Relaxed structures from a DFT study of gaseous Sn(SMe)4; name: tetrakis(methanethiolato)tin

They can include metastable forms and fragments. An ion may have rearranged or come apart. Learned potentials proposed many of the starting structures.

The neutral form of Sn(SMe)4 (4 C, 12 H, 4 S and 1 Sn atoms, singlet), relaxed in ωB97X-D3(BJ):
21
pbc="F F F"
Sn -0.001 0 0
C -1.911 -1.068 2.259
S -0.128 -1.286 1.98
H -2.164 -1.624 3.172
H -2.161 -0.008 2.404
H -2.495 -1.471 1.42
C 2.038 0.987 -2.18
S 2.252 -0.068 -0.715
H 1.333 0.536 -2.893
H 1.684 1.988 -1.899
H 3.022 1.077 -2.659
C -0.703 -2.538 -1.719
S -1.441 -0.878 -1.657
H -0.781 -3.042 -0.745
H -1.267 -3.113 -2.466
H 0.351 -2.491 -2.024
C 0.577 2.619 1.64
S -0.686 2.228 0.391
H 1.588 2.529 1.221
H 0.41 3.659 1.953
H 0.483 1.962 2.516

The cation of Sn(SMe)4 (4 C, 12 H, 4 S and 1 Sn atoms, charge +1, doublet), relaxed in ωB97X-D3(BJ):
21
pbc="F F F"
Sn -0.324 0.369 -0.286
C -1.62 -0.278 2.624
S -0.143 -0.885 1.774
H -1.709 -0.853 3.554
H -1.516 0.791 2.848
H -2.517 -0.45 2.012
C 2.747 -0.514 -0.355
S 1.702 0.531 -1.418
H 2.792 -0.128 0.671
H 2.42 -1.561 -0.361
H 3.752 -0.459 -0.796
C -0.216 -2.776 -1.271
S -1.527 -1.72 -0.617
H 0.381 -3.18 -0.442
H -0.717 -3.61 -1.782
H 0.419 -2.232 -1.983
C -0.681 3.48 -0.893
S -1.764 2.187 -0.202
H -0.436 3.277 -1.942
H -1.272 4.404 -0.839
H 0.231 3.606 -0.297

The anion of Sn(SMe)4 (4 C, 12 H, 4 S and 1 Sn atoms, charge -1, doublet), relaxed in ωB97X-D3(BJ):
21
pbc="F F F"
Sn -0.171 0.216 0.545
C -1.802 -1.993 2.318
S -0.04 -1.962 1.895
H -2.007 -2.895 2.915
H -2.09 -1.112 2.913
H -2.426 -2.02 1.412
C 1.935 0.859 -1.908
S 2.084 -0.086 -0.369
H 1.054 0.531 -2.479
H 1.832 1.935 -1.711
H 2.842 0.681 -2.506
C -0.837 -2.234 -1.559
S -1.544 -0.582 -1.322
H -1.07 -2.895 -0.713
H -1.262 -2.656 -2.483
H 0.257 -2.176 -1.656
C 0.742 3.318 1.025
S -0.529 2.675 -0.095
H 1.731 2.893 0.789
H 0.793 4.412 0.913
H 0.509 3.089 2.077

The neutral form of Sn(SMe)3 (3 C, 9 H, 3 S and 1 Sn atoms, doublet), relaxed in ωB97X-D3(BJ):
16
pbc="F F F"
Sn 1.271 0.376 0.029
C 1.035 -0.726 -2.989
S 1.458 -1.52 -1.412
H 0.836 -1.532 -3.709
H 0.134 -0.103 -2.893
H 1.867 -0.116 -3.364
C 0.456 0.817 3.112
S 1.127 -0.604 2.202
H 1.227 1.578 3.289
H -0.393 1.268 2.578
H 0.106 0.438 4.083
C -1.896 -0.096 -0.163
S -0.869 1.383 -0.422
H -1.63 -0.891 -0.872
H -2.94 0.204 -0.332
H -1.791 -0.476 0.862

The cation of Sn(SMe)3 (3 C, 9 H, 3 S and 1 Sn atoms, charge +1, singlet), relaxed in ωB97X-D3(BJ):
16
pbc="F F F"
Sn -0.001 0.001 -0.003
C 1.393 2.365 1.622
S -0.325 1.948 1.174
H 2.004 2.547 0.729
H 1.315 3.298 2.197
H 1.838 1.59 2.258
C 1.776 -2.333 -1.256
S 2.123 -0.828 -0.287
H 1.155 -3.037 -0.69
H 1.32 -2.088 -2.223
H 2.761 -2.788 -1.432
C -3.169 -0.033 -0.365
S -1.8 -1.116 -0.893
H -3.075 0.969 -0.802
H -3.239 0.015 0.729
H -4.075 -0.512 -0.759

The anion of Sn(SMe)3 (3 C, 9 H, 3 S and 1 Sn atoms, charge -1, singlet), relaxed in ωB97X-D3(BJ):
16
pbc="F F F"
Sn 1.355 0.559 -0.041
C 1.111 -0.729 -2.996
S 1.145 -1.539 -1.374
H 1.074 -1.499 -3.782
H 0.223 -0.085 -3.09
H 2.009 -0.111 -3.161
C 0.492 0.786 3.066
S 0.878 -0.68 2.071
H 1.332 1.498 3.083
H -0.394 1.305 2.668
H 0.286 0.472 4.102
C -1.977 -0.107 -0.083
S -0.984 1.37 -0.418
H -1.624 -0.95 -0.694
H -3.031 0.107 -0.325
H -1.896 -0.397 0.974
